Relaxed surfaces of ZnIn3N4 (P-43m)

Miller indices refer to the conventional cell with roughly a = 4.9 Å. A slab's termination, or an adsorbate's site, needn't be the most stable one. Unless it was free, the lattice is the bulk crystal's, which may come from another functional.

A (331) slab (30 In, 40 N and 10 Zn atoms), relaxed in r2SCAN+rVV10 with the first 28 atoms held:
80
Lattice="6.9003 0 0 3.4502 15.0389 0 0 0 25.4446" pbc="T T F"
In 3.45 3.166 10.797
Zn 6.9 3.166 10.797
In 5.175 10.686 10.797
In 8.625 10.686 10.797
N 1.656 6.775 11.648
N 5.244 6.775 11.648
N 3.45 14.216 11.558
N 6.9 14.184 11.692
In 1.725 0.396 11.916
In 5.175 0.396 11.916
In 3.45 7.915 11.916
Zn 6.9 7.915 11.916
N 6.9 3.926 12.678
N 3.45 3.895 12.812
N 5.244 11.524 12.767
N 8.557 11.524 12.767
In 1.725 5.145 13.036
In 5.175 5.145 13.036
In 3.45 12.664 13.036
Zn 6.9 12.664 13.036
N 6.9 8.675 13.797
N 1.794 1.235 13.886
N 5.107 1.235 13.886
N 3.45 8.644 13.931
Zn 3.45 2.375 14.155
In 6.9 2.375 14.155
In 5.175 9.894 14.155
In 8.625 9.894 14.155
N 3.449 10.174 7.02
N 1.807 2.994 7.236
N 5.095 2.993 7.238
In 6.901 3.842 7.581
In 5.089 11.256 7.61
In 8.71 11.256 7.611
Zn 3.451 3.725 7.677
N 3.45 0.08 8.332
N 1.815 7.687 8.336
N 5.087 7.688 8.336
N 0.001 0.006 8.471
In 1.71 1.212 8.466
In 5.191 1.208 8.463
Zn 3.451 8.674 8.481
In 6.902 8.57 8.632
N 3.451 4.763 9.334
N 5.124 12.33 9.387
N 8.676 12.331 9.387
N 6.901 4.766 9.475
In 1.733 6 9.645
In 5.169 6.001 9.645
Zn 3.45 13.503 9.65
In 6.899 13.513 9.662
N 3.451 9.472 10.404
N 1.647 2.039 10.522
N 5.254 2.037 10.52
N 6.9 9.469 10.566
N 1.766 5.951 15.05
N 5.094 6 15.019
N 7.017 13.419 14.981
N 3.499 13.418 15.137
In 5.273 14.565 15.103
Zn 3.422 7.119 15.285
In 6.895 7.125 15.272
In 8.683 14.682 15.301
Zn 3.468 11.72 16.103
N 3.342 3.057 16.248
In 5.02 4.328 16.189
In 6.927 11.74 16.207
N 6.785 3.11 16.314
In 1.652 4.277 16.253
N 5.121 10.705 16.28
N 8.725 10.694 16.284
Zn 6.179 1.493 17.159
N 3.455 7.645 17.265
N 6.902 7.81 17.33
In 5.12 8.816 17.332
In 8.687 8.809 17.34
N 5.72 14.932 17.462
In 3.715 1.754 17.938
N 1.268 0.084 18.076
N 0.265 0.327 18.617

A (111) slab (12 In, 16 N and 4 Zn atoms), relaxed in r2SCAN+rVV10 with the first 16 atoms held:
32
Lattice="6.9003 0 0 3.4502 5.9759 0 0 0 23.5796" pbc="T T F"
N 6.9 3.984 9.987
N 1.794 1.036 10.099
N 5.107 1.036 10.099
N 3.45 3.905 10.099
Zn 3.45 1.992 10.775
In 6.9 1.992 10.775
In 5.175 4.98 10.775
In 8.625 4.98 10.775
N 3.45 1.992 12.804
N 6.9 1.913 12.916
N 5.107 5.02 12.916
N 8.694 5.02 12.916
Zn 0 0 13.593
In 3.45 0 13.593
In 1.725 2.988 13.593
In 5.175 2.988 13.593
N 0 0 7.403
N 5.278 3.047 7.524
N 8.522 3.047 7.524
N 6.9 5.857 7.524
In 1.735 1.002 7.907
In 5.165 1.002 7.907
In 3.45 3.972 7.907
Zn 6.9 3.984 7.958
N 0 0 15.778
N 5.242 3.027 15.908
N 8.558 3.027 15.908
N 6.9 5.898 15.908
Zn 6.9 3.984 16.127
In 1.727 0.997 16.311
In 5.174 0.997 16.311
In 3.45 3.982 16.311

A (221) slab (21 In, 28 N and 7 Zn atoms), relaxed in r2SCAN+rVV10 with the first 21 atoms held:
56
Lattice="6.9003 0 0 3.4502 10.3505 0 0 0 25.3994" pbc="T T F"
N 3.45 9.707 10.552
In 1.725 0.575 10.91
In 5.175 0.575 10.91
N 5.107 6.946 11.333
N 8.694 6.946 11.333
Zn 3.45 8.05 11.724
In 6.9 8.05 11.724
N 3.45 4.002 12.049
N 6.9 3.956 12.179
In 1.725 5.175 12.537
In 5.175 5.175 12.537
N 1.656 1.196 12.96
N 5.244 1.196 12.96
In 3.45 2.3 13.35
Zn 6.9 2.3 13.35
N 3.45 8.603 13.676
N 6.9 8.557 13.805
In 5.175 9.775 14.163
In 8.625 9.775 14.163
N 5.244 5.796 14.586
N 8.557 5.796 14.586
N 6.9 0.728 7.2
N 3.45 0.554 7.322
In 1.76 1.576 7.766
In 5.141 1.576 7.766
N 5.264 8.238 8.293
N 8.536 8.238 8.293
In 3.45 9.258 8.368
Zn 6.9 9.237 8.45
N 6.9 5.228 8.986
N 3.45 5.146 9.103
In 5.161 6.358 9.217
In 8.639 6.358 9.217
N 1.808 2.379 9.723
N 5.093 2.379 9.723
Zn 3.45 3.487 10.101
In 6.9 3.47 10.101
N 6.9 9.765 10.442
Zn 6.9 6.786 14.611
In 3.45 6.894 14.936
N 6.9 2.888 15.331
N 3.45 2.84 15.446
In 1.721 4.038 15.865
In 5.18 4.038 15.865
N 1.797 0.024 16.336
N 5.103 0.024 16.336
Zn 3.45 1.102 16.278
In 6.9 1.118 16.37
N 3.45 7.431 17.12
In 5.213 8.531 17.358
In 8.588 8.531 17.358
N 1.781 4.731 17.882
N 5.119 4.731 17.882
Zn 3.45 5.568 17.934
In 6.9 5.65 18.209
N 6.9 7.764 18.2

A (110) slab (9 In, 12 N and 3 Zn atoms), relaxed in r2SCAN+rVV10 with the first 8 atoms held:
24
Lattice="4.8793 0 0 0 6.9003 0 0 0 23.0342" pbc="T T F"
In 0 0 10.62
N 3.708 1.794 10.62
Zn 0 3.45 10.62
N 3.708 5.107 10.62
In 2.44 1.725 12.345
N 1.171 3.45 12.277
In 2.44 5.175 12.345
N 1.171 0 12.414
N 3.836 1.643 7.18
N 3.836 5.257 7.18
In 4.752 3.45 7.325
Zn 4.675 0 7.439
N 1.198 0 8.819
In 2.464 1.726 8.853
N 1.221 3.45 8.949
In 2.464 5.174 8.853
Zn 4.876 0 14.093
N 3.718 1.651 14.099
In 4.874 3.45 14.091
N 3.718 5.25 14.099
In 2.259 1.687 15.639
In 2.259 5.214 15.639
N 1.125 0 15.772
N 1.244 3.45 15.866
